Relaxed structures: Pnma AlO2H(100) on F-43m ZnTe(100)

6 cells of AlO2H(100) on 4 of ZnTe(100), with [010] along [01-1]; the film is strained by +1.2% and −1.3% in the plane and +0.1% along its normal. The learned potential PET-MAD placed the film on the substrate, for up to three pairs of terminations. DFT then relaxed up to 6 Å on each side of the interface, with the rest of the substrate held and the rest of the film rigid, and the same atoms of each slab alone.

The interface (48 Al, 48 H, 96 O, 24 Te and 24 Zn atoms), relaxed in r2SCAN+rVV10:
240
Lattice="0 8.606 0 -8.606 0 0 0 0 50.4" pbc="T T F"
Zn -0.003 0.005 7.144
Zn -4.306 4.308 7.144
Te -4.299 1.874 7.188
Te -8.604 2.439 7.192
Te -8.602 6.177 7.188
Te -4.301 6.742 7.192
Zn -6.45 2.152 8.781
Zn -2.15 2.154 8.783
Zn -6.452 6.457 8.783
Zn -2.147 6.455 8.781
Te -6.468 0.002 10.319
Te -2.138 0 10.319
Te -6.441 4.303 10.319
Te -2.165 4.304 10.319
Zn -4.303 0 11.844
Zn 0 0 11.844
Zn -4.303 4.303 11.844
Zn 0 4.303 11.844
Te -4.303 2.151 13.365
Te 0 2.151 13.365
Te -4.303 6.455 13.365
Te 0 6.455 13.365
Zn -6.455 2.151 14.886
Zn -2.151 2.151 14.886
Zn -6.455 6.455 14.886
Zn -2.151 6.455 14.886
Te -6.455 0 16.408
Te -2.151 0 16.408
Te -6.455 4.303 16.408
Te -2.151 4.303 16.408
Zn -4.303 0 17.929
Zn 0 0 17.929
Zn -4.303 4.303 17.929
Zn 0 4.303 17.929
Te -4.324 2.141 19.443
Te -0.021 2.161 19.444
Te -0.001 6.444 19.451
Te -4.303 6.465 19.451
Zn -6.484 2.132 20.96
Zn -2.182 2.166 20.962
Zn -6.456 6.398 20.978
Zn -2.152 6.511 20.979
Te -1.897 0.064 22.52
Te -6.198 4.237 22.516
Te -2.344 4.336 22.541
Te -6.647 8.57 22.545
Zn -8.563 4.481 23.235
Zn -4.261 8.415 23.242
H -3.693 4.98 24.6
H -7.991 7.868 24.598
H -7.809 2.112 24.829
H -3.484 2.127 24.862
O -4.385 2.103 25.204
O -0.092 2.139 25.203
O -8.483 4.979 25.278
O -4.388 5.014 25.275
O -0.082 7.831 25.269
O -4.188 7.87 25.275
H -7.531 4.991 25.56
H -3.237 7.856 25.556
Al -0.768 0.684 26.23
Al -5.073 3.555 26.232
Al -5.084 0.709 26.285
Al -0.781 3.534 26.283
Al -5.07 6.415 26.273
Al -0.767 6.432 26.27
O -6.157 2.132 26.72
O -1.852 2.107 26.719
O -6.195 4.988 26.714
O -1.821 4.992 26.698
O -6.124 7.856 26.696
O -1.892 7.858 26.713
O -8.285 0.684 27.681
O -3.981 0.688 27.708
O -8.287 3.555 27.706
O -3.987 3.558 27.684
O -8.284 6.425 27.702
O -3.979 6.419 27.704
Al -7.236 2.12 28.184
Al -2.931 2.124 28.184
Al -7.236 4.987 28.217
Al -2.924 4.983 28.168
Al -7.228 7.86 28.167
Al -2.934 7.858 28.217
H -5.237 0.69 28.734
H -0.933 0.683 28.727
H -0.926 3.546 28.736
H -5.231 3.555 28.73
H -5.228 6.418 28.743
H -0.926 6.423 28.744
O -6.184 0.683 29.048
O -1.876 0.685 29.056
O -6.174 3.557 29.058
O -1.873 3.556 29.05
O -6.176 6.426 29.054
O -1.875 6.418 29.054
O -7.909 2.121 30.049
O -3.606 2.121 30.049
O -7.909 4.99 30.049
O -3.606 4.99 30.049
O -7.909 7.859 30.049
O -3.606 7.859 30.049
H -4.55 2.122 30.403
H -0.246 2.122 30.403
H -4.55 4.99 30.403
H -0.246 4.99 30.403
H -4.55 7.859 30.403
H -0.246 7.859 30.403
Al -6.845 0.687 30.888
Al -2.542 0.687 30.888
Al -6.845 3.556 30.888
Al -2.542 3.556 30.888
Al -6.845 6.424 30.888
Al -2.542 6.424 30.888
O -5.787 2.121 31.413
O -1.484 2.121 31.413
O -5.787 4.99 31.413
O -1.484 4.99 31.413
O -5.787 7.859 31.413
O -1.484 7.859 31.413
O -7.939 0.688 32.383
O -3.636 0.688 32.383
O -7.939 3.556 32.383
O -3.636 3.556 32.383
O -7.939 6.425 32.383
O -3.636 6.425 32.383
Al -4.693 2.122 32.907
Al -0.39 2.122 32.907
Al -4.693 4.991 32.907
Al -0.39 4.991 32.907
Al -4.693 7.859 32.907
Al -0.39 7.859 32.907
H -6.7 0.688 33.391
H -2.397 0.688 33.391
H -6.7 3.557 33.391
H -2.397 3.557 33.391
H -6.7 6.425 33.391
H -2.397 6.425 33.391
O -5.757 0.688 33.745
O -1.454 0.688 33.745
O -5.757 3.557 33.745
O -1.454 3.557 33.745
O -5.757 6.425 33.745
O -1.454 6.425 33.745
O -8.332 2.121 34.745
O -4.029 2.121 34.745
O -8.332 4.989 34.745
O -4.029 4.989 34.745
O -8.332 7.858 34.745
O -4.029 7.858 34.745
H -7.388 2.122 35.097
H -3.085 2.122 35.097
H -7.388 4.99 35.097
H -3.085 4.99 35.097
H -7.388 7.859 35.097
H -3.085 7.859 35.097
Al -5.093 0.686 35.582
Al -0.79 0.686 35.582
Al -5.093 3.555 35.582
Al -0.79 3.555 35.582
Al -5.093 6.424 35.582
Al -0.79 6.424 35.582
O -6.151 2.121 36.105
O -1.848 2.121 36.105
O -6.151 4.989 36.105
O -1.848 4.989 36.105
O -6.151 7.858 36.105
O -1.848 7.858 36.105
O -8.303 0.686 37.077
O -4 0.686 37.077
O -8.303 3.555 37.077
O -4 3.555 37.077
O -8.303 6.424 37.077
O -4 6.424 37.077
Al -7.245 2.121 37.601
Al -2.942 2.121 37.601
Al -7.245 4.989 37.601
Al -2.942 4.989 37.601
Al -7.245 7.858 37.601
Al -2.942 7.858 37.601
H -5.236 0.687 38.087
H -0.933 0.687 38.087
H -5.236 3.556 38.087
H -0.933 3.556 38.087
H -5.236 6.425 38.087
H -0.933 6.425 38.087
O -6.18 0.686 38.439
O -1.877 0.686 38.439
O -6.18 3.555 38.439
O -1.877 3.555 38.439
O -6.18 6.424 38.439
O -1.877 6.424 38.439
O -7.908 2.122 39.442
O -3.605 2.122 39.442
O -7.908 4.99 39.442
O -3.605 4.99 39.442
O -7.908 7.859 39.442
O -3.605 7.859 39.442
H -4.549 2.122 39.773
H -0.246 2.122 39.773
H -4.549 4.991 39.773
H -0.246 4.991 39.773
H -4.549 7.859 39.773
H -0.246 7.859 39.773
Al -6.849 0.688 40.298
Al -2.546 0.688 40.298
Al -6.849 3.556 40.298
Al -2.546 3.556 40.298
Al -6.849 6.425 40.298
Al -2.546 6.425 40.298
O -5.787 2.122 40.778
O -1.484 2.122 40.778
O -5.787 4.991 40.778
O -1.484 4.991 40.778
O -5.787 7.859 40.778
O -1.484 7.859 40.778
O -7.899 0.688 41.803
O -3.596 0.688 41.803
O -7.899 3.557 41.803
O -3.596 3.557 41.803
O -7.899 6.426 41.803
O -3.596 6.426 41.803
Al -4.715 2.122 42.223
Al -0.412 2.122 42.223
Al -4.715 4.991 42.223
Al -0.412 4.991 42.223
Al -4.715 7.859 42.223
Al -0.412 7.859 42.223
O -5.454 0.688 43.232
O -1.151 0.688 43.232
O -5.454 3.556 43.232
O -1.151 3.556 43.232
O -5.454 6.425 43.232
O -1.151 6.425 43.232
H -6.421 0.686 43.276
H -2.118 0.686 43.276
H -6.421 3.554 43.276
H -2.118 3.554 43.276
H -6.421 6.423 43.276
H -2.118 6.423 43.276

The strained slab of Pnma AlO2H(100) alone (48 Al, 48 H and 96 O atoms), relaxed in r2SCAN+rVV10:
192
Lattice="0 8.606 0 -8.606 0 0 0 0 32" pbc="T T F"
H -3.525 4.991 6.793
H -7.824 7.859 6.791
H -7.668 4.982 7.123
O -4.422 4.99 7.142
H -3.369 7.858 7.126
O -0.113 7.857 7.144
H -7.651 2.123 7.194
O -4.314 2.121 7.203
H -3.345 2.117 7.188
O -0.014 2.121 7.205
O -0.026 4.99 7.185
O -4.334 7.855 7.186
Al -5.068 0.683 8.2
Al -0.769 0.688 8.199
Al -5.072 3.552 8.197
Al -0.767 3.56 8.2
Al -5.077 6.428 8.2
Al -0.773 6.417 8.198
O -6.189 2.119 8.618
O -1.885 2.122 8.616
O -6.173 4.986 8.648
O -1.871 4.989 8.636
O -6.175 7.861 8.631
O -1.871 7.857 8.648
O -8.291 0.683 9.639
O -3.989 0.685 9.645
O -8.297 3.556 9.646
O -3.989 3.557 9.635
O -8.293 6.422 9.636
O -3.988 6.421 9.638
Al -7.239 2.12 10.127
Al -2.934 2.122 10.126
Al -7.237 4.991 10.133
Al -2.932 4.989 10.121
Al -7.236 7.854 10.12
Al -2.933 7.855 10.133
H -5.24 0.683 10.671
H -0.933 0.682 10.669
H -5.236 3.561 10.668
H -0.931 3.559 10.674
H -5.231 6.418 10.674
H -0.934 6.424 10.672
O -6.188 0.687 10.985
O -1.879 0.691 10.988
O -6.182 3.551 10.988
O -1.878 3.552 10.986
O -6.176 6.423 10.992
O -1.879 6.421 10.991
O -7.911 2.12 11.987
O -3.608 2.12 11.987
O -7.911 4.989 11.987
O -3.608 4.989 11.987
O -7.911 7.858 11.987
O -3.608 7.858 11.987
H -4.551 2.12 12.341
H -0.248 2.12 12.341
H -4.551 4.989 12.341
H -0.248 4.989 12.341
H -4.551 7.858 12.341
H -0.248 7.858 12.341
Al -6.846 0.686 12.825
Al -2.543 0.686 12.825
Al -6.846 3.555 12.825
Al -2.543 3.555 12.825
Al -6.846 6.423 12.825
Al -2.543 6.423 12.825
O -5.788 2.12 13.351
O -1.486 2.12 13.351
O -5.788 4.989 13.351
O -1.486 4.989 13.351
O -5.788 7.857 13.351
O -1.486 7.857 13.351
O -7.94 0.687 14.32
O -3.637 0.687 14.32
O -7.94 3.555 14.32
O -3.637 3.555 14.32
O -7.94 6.424 14.32
O -3.637 6.424 14.32
Al -4.694 2.121 14.845
Al -0.391 2.121 14.845
Al -4.694 4.99 14.845
Al -0.391 4.99 14.845
Al -4.694 7.858 14.845
Al -0.391 7.858 14.845
H -6.701 0.687 15.328
H -2.398 0.687 15.328
H -6.701 3.556 15.328
H -2.398 3.556 15.328
H -6.701 6.424 15.328
H -2.398 6.424 15.328
O -5.758 0.687 15.682
O -1.455 0.687 15.682
O -5.758 3.555 15.682
O -1.455 3.555 15.682
O -5.758 6.424 15.682
O -1.455 6.424 15.682
O -8.333 2.12 16.683
O -4.03 2.12 16.683
O -8.333 4.988 16.683
O -4.03 4.988 16.683
O -8.333 7.857 16.683
O -4.03 7.857 16.683
H -7.389 2.121 17.035
H -3.086 2.121 17.035
H -7.389 4.989 17.035
H -3.086 4.989 17.035
H -7.389 7.858 17.035
H -3.086 7.858 17.035
Al -5.095 0.685 17.52
Al -0.792 0.685 17.52
Al -5.095 3.554 17.52
Al -0.792 3.554 17.52
Al -5.095 6.423 17.52
Al -0.792 6.423 17.52
O -6.153 2.12 18.043
O -1.85 2.12 18.043
O -6.153 4.988 18.043
O -1.85 4.988 18.043
O -6.153 7.857 18.043
O -1.85 7.857 18.043
O -8.305 0.685 19.015
O -4.002 0.685 19.015
O -8.305 3.554 19.015
O -4.002 3.554 19.015
O -8.305 6.423 19.015
O -4.002 6.423 19.015
Al -7.246 2.12 19.539
Al -2.943 2.12 19.539
Al -7.246 4.988 19.539
Al -2.943 4.988 19.539
Al -7.246 7.857 19.539
Al -2.943 7.857 19.539
H -5.238 0.686 20.025
H -0.935 0.686 20.025
H -5.238 3.555 20.025
H -0.935 3.555 20.025
H -5.238 6.423 20.025
H -0.935 6.423 20.025
O -6.181 0.685 20.377
O -1.879 0.685 20.377
O -6.181 3.554 20.377
O -1.879 3.554 20.377
O -6.181 6.423 20.377
O -1.879 6.423 20.377
O -7.909 2.121 21.38
O -3.606 2.121 21.38
O -7.909 4.989 21.38
O -3.606 4.989 21.38
O -7.909 7.858 21.38
O -3.606 7.858 21.38
H -4.551 2.121 21.711
H -0.248 2.121 21.711
H -4.551 4.99 21.711
H -0.248 4.99 21.711
H -4.551 7.858 21.711
H -0.248 7.858 21.711
Al -6.851 0.687 22.236
Al -2.547 0.687 22.236
Al -6.851 3.555 22.236
Al -2.547 3.555 22.236
Al -6.851 6.424 22.236
Al -2.547 6.424 22.236
O -5.789 2.121 22.715
O -1.486 2.121 22.715
O -5.789 4.99 22.715
O -1.486 4.99 22.715
O -5.789 7.858 22.715
O -1.486 7.858 22.715
O -7.901 0.687 23.741
O -3.598 0.687 23.741
O -7.901 3.556 23.741
O -3.598 3.556 23.741
O -7.901 6.425 23.741
O -3.598 6.425 23.741
Al -4.717 2.121 24.161
Al -0.414 2.121 24.161
Al -4.717 4.99 24.161
Al -0.414 4.99 24.161
Al -4.717 7.858 24.161
Al -0.414 7.858 24.161
H -6.422 0.685 25.214
O -5.456 0.686 25.17
H -2.119 0.685 25.214
O -1.153 0.686 25.17
H -6.422 3.553 25.214
O -5.456 3.555 25.17
H -2.119 3.553 25.214
O -1.153 3.555 25.17
H -6.422 6.422 25.214
O -5.456 6.424 25.17
H -2.119 6.422 25.214
O -1.153 6.424 25.17

The interface (48 Al, 48 H, 96 O, 24 Te and 24 Zn atoms), relaxed in r2SCAN+rVV10:
240
Lattice="0 8.606 0 -8.606 0 0 0 0 53.76" pbc="T T F"
Te -4.298 2.135 7.151
Te -8.601 6.438 7.151
Zn -5.872 2.158 9.078
Zn -2.727 2.161 9.083
Zn -7.03 6.464 9.083
Zn -1.569 6.461 9.078
Te -6.455 0.009 10.474
Te -2.15 0.004 10.472
Te -6.453 4.307 10.472
Te -2.152 4.312 10.474
Zn 0 0.021 12.012
Zn -8.605 4.281 12.01
Zn -4.303 4.324 12.012
Zn -4.302 8.584 12.01
Te -4.303 2.151 13.524
Te 0 2.151 13.524
Te -4.303 6.455 13.524
Te 0 6.455 13.524
Zn -6.455 2.151 15.045
Zn -2.151 2.151 15.045
Zn -6.455 6.455 15.045
Zn -2.151 6.455 15.045
Te -6.455 0 16.567
Te -2.151 0 16.567
Te -6.455 4.303 16.567
Te -2.151 4.303 16.567
Zn -4.303 0 18.088
Zn 0 0 18.088
Zn -4.303 4.303 18.088
Zn 0 4.303 18.088
Te -4.303 2.151 19.609
Te 0 2.151 19.609
Te -4.303 6.455 19.609
Te 0 6.455 19.609
Zn -2.166 2.15 21.117
Zn -6.469 6.455 21.116
Zn -6.427 2.148 21.153
Zn -2.125 6.457 21.151
Te -2.178 0.024 22.68
Te -6.517 4.327 22.67
Te -2.212 4.281 22.67
Te -6.481 8.578 22.681
Zn -0.056 0.581 24.098
Zn -0.103 3.73 24.09
Zn -4.405 4.874 24.096
Zn -4.358 8.022 24.102
Te -8.154 2.169 25.952
Te -3.838 6.435 25.955
H -1.528 1.692 27.894
H -5.789 7.401 27.939
H -5.628 4.545 28.153
H -1.21 4.553 28.388
O -2.312 1.679 28.454
O -6.533 4.539 28.482
O -2.166 4.555 28.518
O -6.602 7.42 28.452
O -6.34 1.675 28.604
O -2.066 7.422 28.581
H -1.101 7.424 28.703
H -5.376 1.674 28.76
Al -2.893 3.121 29.545
Al -7.2 5.98 29.542
Al -2.888 0.238 29.551
Al -7.185 0.253 29.555
Al -7.184 3.104 29.562
Al -2.886 5.989 29.563
O -8.284 1.677 29.977
O -3.985 1.683 30.027
O -8.285 4.546 30
O -3.983 4.546 29.99
O -8.292 7.419 30.015
O -3.984 7.42 29.981
O -6.107 0.238 31
O -1.801 0.255 30.99
O -6.104 3.117 31.004
O -1.801 3.112 30.978
O -6.103 5.983 30.971
O -1.804 5.98 31.004
Al -5.054 1.677 31.505
Al -0.742 1.683 31.468
Al -0.749 4.547 31.483
Al -5.049 4.552 31.475
Al -5.048 7.413 31.469
Al -0.754 7.419 31.497
H -7.357 0.238 32.028
H -3.053 0.251 32.025
H -7.354 3.12 32.027
H -3.049 3.108 32.029
H -7.355 5.991 32.021
H -3.055 5.98 32.022
O -8.302 0.246 32.346
O -3.996 0.241 32.347
O -8.301 3.116 32.342
O -3.994 3.116 32.347
O -8.295 5.984 32.348
O -4 5.983 32.342
O -5.729 1.681 33.342
O -1.426 1.681 33.342
O -5.729 4.55 33.342
O -1.426 4.55 33.342
O -5.729 7.419 33.342
O -1.426 7.419 33.342
H -6.673 1.682 33.696
H -2.369 1.682 33.696
H -6.673 4.55 33.696
H -2.369 4.55 33.696
H -6.673 7.419 33.696
H -2.369 7.419 33.696
Al -4.665 0.247 34.181
Al -0.362 0.247 34.181
Al -4.665 3.116 34.181
Al -0.362 3.116 34.181
Al -4.665 5.984 34.181
Al -0.362 5.984 34.181
O -7.91 1.681 34.706
O -3.607 1.681 34.706
O -7.91 4.55 34.706
O -3.607 4.55 34.706
O -7.91 7.419 34.706
O -3.607 7.419 34.706
O -5.759 0.248 35.676
O -1.456 0.248 35.676
O -5.759 3.116 35.676
O -1.456 3.116 35.676
O -5.759 5.985 35.676
O -1.456 5.985 35.676
Al -6.816 1.682 36.2
Al -2.513 1.682 36.2
Al -6.816 4.551 36.2
Al -2.513 4.551 36.2
Al -6.816 7.419 36.2
Al -2.513 7.419 36.2
H -4.52 0.248 36.683
H -0.217 0.248 36.683
H -4.52 3.117 36.683
H -0.217 3.117 36.683
H -4.52 5.985 36.683
H -0.217 5.985 36.683
O -7.88 0.248 37.038
O -3.577 0.248 37.038
O -7.88 3.117 37.038
O -3.577 3.117 37.038
O -7.88 5.985 37.038
O -3.577 5.985 37.038
O -6.152 1.681 38.038
O -1.849 1.681 38.038
O -6.152 4.55 38.038
O -1.849 4.55 38.038
O -6.152 7.418 38.038
O -1.849 7.418 38.038
H -5.208 1.682 38.39
H -0.905 1.682 38.39
H -5.208 4.551 38.39
H -0.905 4.551 38.39
H -5.208 7.419 38.39
H -0.905 7.419 38.39
Al -7.216 0.246 38.875
Al -2.913 0.246 38.875
Al -7.216 3.115 38.875
Al -2.913 3.115 38.875
Al -7.216 5.984 38.875
Al -2.913 5.984 38.875
O -8.274 1.681 39.398
O -3.971 1.681 39.398
O -8.274 4.55 39.398
O -3.971 4.55 39.398
O -8.274 7.418 39.398
O -3.971 7.418 39.398
O -6.123 0.246 40.37
O -1.82 0.246 40.37
O -6.123 3.115 40.37
O -1.82 3.115 40.37
O -6.123 5.984 40.37
O -1.82 5.984 40.37
Al -5.065 1.681 40.894
Al -0.762 1.681 40.894
Al -5.065 4.55 40.894
Al -0.762 4.55 40.894
Al -5.065 7.418 40.894
Al -0.762 7.418 40.894
H -7.359 0.247 41.38
H -3.056 0.247 41.38
H -7.359 3.116 41.38
H -3.056 3.116 41.38
H -7.359 5.984 41.38
H -3.056 5.984 41.38
O -8.303 0.246 41.732
O -4 0.246 41.732
O -8.303 3.115 41.732
O -4 3.115 41.732
O -8.303 5.984 41.732
O -4 5.984 41.732
O -5.728 1.682 42.735
O -1.425 1.682 42.735
O -5.728 4.551 42.735
O -1.425 4.551 42.735
O -5.728 7.419 42.735
O -1.425 7.419 42.735
H -6.672 1.682 43.066
H -2.369 1.682 43.066
H -6.672 4.551 43.066
H -2.369 4.551 43.066
H -6.672 7.419 43.066
H -2.369 7.419 43.066
Al -4.669 0.248 43.591
Al -0.366 0.248 43.591
Al -4.669 3.116 43.591
Al -0.366 3.116 43.591
Al -4.669 5.985 43.591
Al -0.366 5.985 43.591
O -7.91 1.682 44.071
O -3.607 1.682 44.071
O -7.91 4.551 44.071
O -3.607 4.551 44.071
O -7.91 7.419 44.071
O -3.607 7.419 44.071
O -5.72 0.248 45.096
O -1.417 0.248 45.096
O -5.72 3.117 45.096
O -1.417 3.117 45.096
O -5.72 5.986 45.096
O -1.417 5.986 45.096
Al -6.838 1.682 45.516
Al -2.535 1.682 45.516
Al -6.838 4.551 45.516
Al -2.535 4.551 45.516
Al -6.838 7.419 45.516
Al -2.535 7.419 45.516
O -7.577 0.248 46.525
O -3.274 0.248 46.525
O -7.577 3.116 46.525
O -3.274 3.116 46.525
O -7.577 5.985 46.525
O -3.274 5.985 46.525
H -8.544 0.246 46.569
H -4.241 0.246 46.569
H -8.544 3.114 46.569
H -4.241 3.114 46.569
H -8.544 5.983 46.569
H -4.241 5.983 46.569
